Relaxed structures: Fddd TiSi2(111) on Fm-3m BaO(100)

4 cells of TiSi2(111) on 6 of BaO(100), with [2-1-1] along [011]; the film is strained by +3.0% and −1.5% in the plane and +0.2% along its normal. The learned potential PET-MAD placed the film on the substrate, for up to three pairs of terminations. DFT then relaxed up to 6 Å on each side of the interface, with the rest of the substrate held and the rest of the film rigid, and the same atoms of each slab alone.

The interface (42 Ba, 42 O, 64 Si and 32 Ti atoms), relaxed in r2SCAN+rVV10:
180
Lattice="7.8013 0 0 0 11.702 0 0 0 46.08" pbc="T T F"
Ba -0.001 3.9 6.556
Ba 3.9 3.9 6.556
Ba -0.001 7.8 6.556
Ba 3.9 7.8 6.556
Ba -0.001 11.701 6.556
Ba 3.9 11.701 6.556
O 1.946 1.942 6.694
O 5.846 1.942 6.694
O 1.946 5.843 6.694
O 5.846 5.843 6.694
O 1.946 9.743 6.694
O 5.846 9.743 6.694
O 3.893 0.004 9.227
O 7.794 0.004 9.227
O 3.893 3.905 9.227
O 7.794 3.905 9.227
O 3.893 7.806 9.227
O 7.794 7.806 9.227
Ba 1.953 1.954 9.286
Ba 5.854 1.954 9.286
Ba 1.953 5.855 9.286
Ba 5.854 5.855 9.286
Ba 1.953 9.755 9.286
Ba 5.854 9.755 9.286
Ba 0 0 12.066
Ba 3.901 0 12.066
O 1.95 1.95 12.066
O 5.851 1.95 12.066
Ba 0 3.901 12.066
Ba 3.901 3.901 12.066
O 1.95 5.851 12.066
O 5.851 5.851 12.066
Ba 0 7.801 12.066
Ba 3.901 7.801 12.066
O 1.95 9.752 12.066
O 5.851 9.752 12.066
O 0 0 14.824
O 3.901 0 14.824
Ba 1.95 1.95 14.824
Ba 5.851 1.95 14.824
O 0 3.901 14.824
O 3.901 3.901 14.824
Ba 1.95 5.851 14.824
Ba 5.851 5.851 14.824
O 0 7.801 14.824
O 3.901 7.801 14.824
Ba 1.95 9.752 14.824
Ba 5.851 9.752 14.824
Ba 0 0 17.582
Ba 3.901 0 17.582
O 1.95 1.95 17.582
O 5.851 1.95 17.582
Ba 0 3.901 17.582
Ba 3.901 3.901 17.582
O 1.95 5.851 17.582
O 5.851 5.851 17.582
Ba 0 7.801 17.582
Ba 3.901 7.801 17.582
O 1.95 9.752 17.582
O 5.851 9.752 17.582
O 3.809 0.01 20.307
Ba 1.877 1.987 20.311
Ba 2.041 5.841 20.31
O 0.068 7.799 20.342
Ba 1.953 9.763 20.303
Ba 5.866 9.758 20.308
Ba 5.797 1.932 20.352
O 4.058 3.942 20.367
O 7.613 3.858 20.367
Ba 5.902 5.868 20.39
O 3.877 7.84 20.441
O 0.018 11.7 20.401
O 2.026 2.116 22.777
O 1.798 5.639 22.767
O 5.756 9.938 22.765
Ba 3.642 0.094 23.112
Ba 0.302 7.634 23.113
Ba 0.101 3.782 23.233
Ba 3.818 4.018 23.212
Ba 7.625 11.544 23.313
Ba 4.155 8.13 23.352
O 5.95 6.09 23.513
O 5.568 1.767 23.625
O 1.846 9.752 23.583
Si 6.011 6.364 25.24
Si 5.708 1.429 25.311
Si 1.92 9.673 25.331
Si 1.998 3.714 25.878
Si 2.028 1.354 26.247
Si 5.981 10.364 26.233
Si 2.076 7.38 26.28
Si 5.935 4.288 26.379
Ti 7.478 8.299 26.581
Ti 3.644 11.248 26.602
Ti 7.569 2.434 26.706
Ti 3.697 5.463 26.672
Ti 4.298 2.514 27.445
Ti 0.437 5.428 27.428
Ti 4.348 8.361 27.431
Ti 0.473 11.268 27.431
Si 5.93 0.543 27.854
Si 5.913 6.406 27.921
Si 2.023 9.301 27.918
Si 1.959 3.458 28.134
Si 2.756 0.555 28.742
Si 6.656 9.357 28.723
Si 6.634 3.477 28.805
Si 2.751 6.43 28.776
Si 0.472 1.55 29.089
Si 4.381 4.534 29.074
Si 0.458 7.436 29.052
Si 4.367 10.36 29.055
Si 5.106 1.601 29.968
Si 5.104 7.482 29.993
Si 1.196 10.386 29.994
Si 1.191 4.574 30.069
Ti 2.76 2.549 30.336
Ti 6.653 5.503 30.333
Ti 2.755 8.421 30.33
Ti 6.651 11.328 30.324
Ti 7.401 2.62 31.262
Ti 3.5 5.545 31.262
Ti 7.401 8.471 31.262
Ti 3.5 11.396 31.262
Si 1.159 0.639 31.585
Si 5.059 3.564 31.585
Si 1.159 6.49 31.585
Si 5.059 9.415 31.585
Si 5.821 0.658 32.505
Si 1.92 3.583 32.505
Si 5.821 6.509 32.505
Si 1.92 9.434 32.505
Si 3.519 1.697 32.81
Si 7.42 4.623 32.81
Si 3.519 7.548 32.81
Si 7.42 10.473 32.81
Si 0.381 1.712 33.726
Si 4.281 4.638 33.726
Si 0.381 7.563 33.726
Si 4.281 10.489 33.726
Ti 5.84 2.661 34.054
Ti 1.939 5.587 34.054
Ti 5.84 8.512 34.054
Ti 1.939 11.438 34.054
Ti 2.68 2.728 34.957
Ti 6.581 5.653 34.957
Ti 2.68 8.579 34.957
Ti 6.581 11.504 34.957
Si 4.227 0.694 35.268
Si 0.326 3.62 35.268
Si 4.227 6.545 35.268
Si 0.326 9.471 35.268
Si 1.08 0.789 36.23
Si 4.981 3.714 36.23
Si 1.08 6.64 36.23
Si 4.981 9.565 36.23
Si 6.576 1.812 36.532
Si 2.676 4.737 36.532
Si 6.576 7.663 36.532
Si 2.676 10.588 36.532
Si 3.458 1.854 37.23
Si 7.359 4.779 37.23
Si 3.458 7.705 37.23
Si 7.359 10.63 37.23
Ti 1.08 2.779 37.865
Ti 4.981 5.704 37.865
Ti 1.08 8.63 37.865
Ti 4.981 11.555 37.865
Ti 5.675 2.854 38.656
Ti 1.774 5.78 38.656
Ti 5.675 8.705 38.656
Ti 1.774 11.631 38.656
Si 7.276 1.004 39.006
Si 3.375 3.929 39.006
Si 7.276 6.855 39.006
Si 3.375 9.78 39.006
Si 3.494 1.598 39.55
Si 7.395 4.524 39.55
Si 3.494 7.449 39.55
Si 7.395 10.374 39.55

The strained slab of Fddd TiSi2(111) alone (64 Si and 32 Ti atoms), relaxed in r2SCAN+rVV10:
96
Lattice="7.8013 0 0 0 11.702 0 0 0 26.88" pbc="T T F"
Si 5.801 0.807 6.479
Si 1.901 3.732 6.479
Si 5.801 6.658 6.479
Si 1.901 9.584 6.479
Si 2.032 1.414 7.093
Si 5.933 4.34 7.093
Si 2.032 7.265 7.093
Si 5.933 10.191 7.093
Ti 7.521 2.475 7.402
Ti 3.62 5.401 7.402
Ti 7.521 8.326 7.402
Ti 3.62 11.252 7.402
Ti 4.314 2.535 8.219
Ti 0.414 5.46 8.219
Ti 4.314 8.386 8.219
Ti 0.414 11.311 8.219
Si 5.888 0.592 8.814
Si 1.987 3.517 8.814
Si 5.888 6.443 8.814
Si 1.988 9.368 8.814
Si 2.724 0.593 9.541
Si 6.625 3.518 9.541
Si 2.724 6.444 9.542
Si 6.625 9.369 9.541
Si 0.454 1.618 9.852
Si 4.355 4.543 9.852
Si 0.454 7.469 9.852
Si 4.355 10.394 9.852
Si 5.069 1.673 10.817
Si 1.168 4.599 10.817
Si 5.069 7.524 10.817
Si 1.168 10.45 10.817
Ti 2.725 2.597 11.111
Ti 6.625 5.522 11.111
Ti 2.725 8.448 11.111
Ti 6.625 11.373 11.111
Ti 7.376 2.66 12.044
Ti 3.475 5.586 12.044
Ti 7.376 8.511 12.044
Ti 3.475 11.437 12.044
Si 1.134 0.679 12.367
Si 5.034 3.605 12.367
Si 1.134 6.53 12.367
Si 5.034 9.456 12.367
Si 5.796 0.698 13.288
Si 1.895 3.623 13.288
Si 5.796 6.549 13.288
Si 1.895 9.475 13.288
Si 3.494 1.737 13.592
Si 7.395 4.663 13.592
Si 3.494 7.588 13.592
Si 7.395 10.514 13.592
Si 0.356 1.752 14.508
Si 4.256 4.678 14.508
Si 0.356 7.603 14.508
Si 4.256 10.529 14.508
Ti 5.815 2.702 14.836
Ti 1.914 5.627 14.836
Ti 5.815 8.553 14.836
Ti 1.914 11.478 14.836
Ti 2.655 2.768 15.739
Ti 6.556 5.693 15.739
Ti 2.655 8.619 15.739
Ti 6.556 11.544 15.739
Si 4.202 0.734 16.05
Si 0.301 3.66 16.05
Si 4.202 6.585 16.05
Si 0.301 9.511 16.05
Si 1.055 0.829 17.012
Si 4.956 3.755 17.012
Si 1.055 6.68 17.012
Si 4.956 9.606 17.012
Si 6.551 1.852 17.314
Si 2.651 4.778 17.314
Si 6.551 7.703 17.314
Si 2.651 10.629 17.314
Si 3.433 1.894 18.012
Si 7.333 4.82 18.012
Si 3.433 7.745 18.012
Si 7.333 10.671 18.012
Ti 1.055 2.819 18.647
Ti 4.956 5.745 18.647
Ti 1.055 8.67 18.647
Ti 4.956 11.596 18.647
Ti 5.65 2.895 19.438
Ti 1.749 5.82 19.438
Ti 5.65 8.746 19.438
Ti 1.749 11.671 19.438
Si 7.25 1.044 19.788
Si 3.35 3.969 19.788
Si 7.25 6.895 19.788
Si 3.35 9.82 19.788
Si 3.469 1.638 20.332
Si 7.37 4.564 20.332
Si 3.469 7.489 20.332
Si 7.37 10.415 20.332
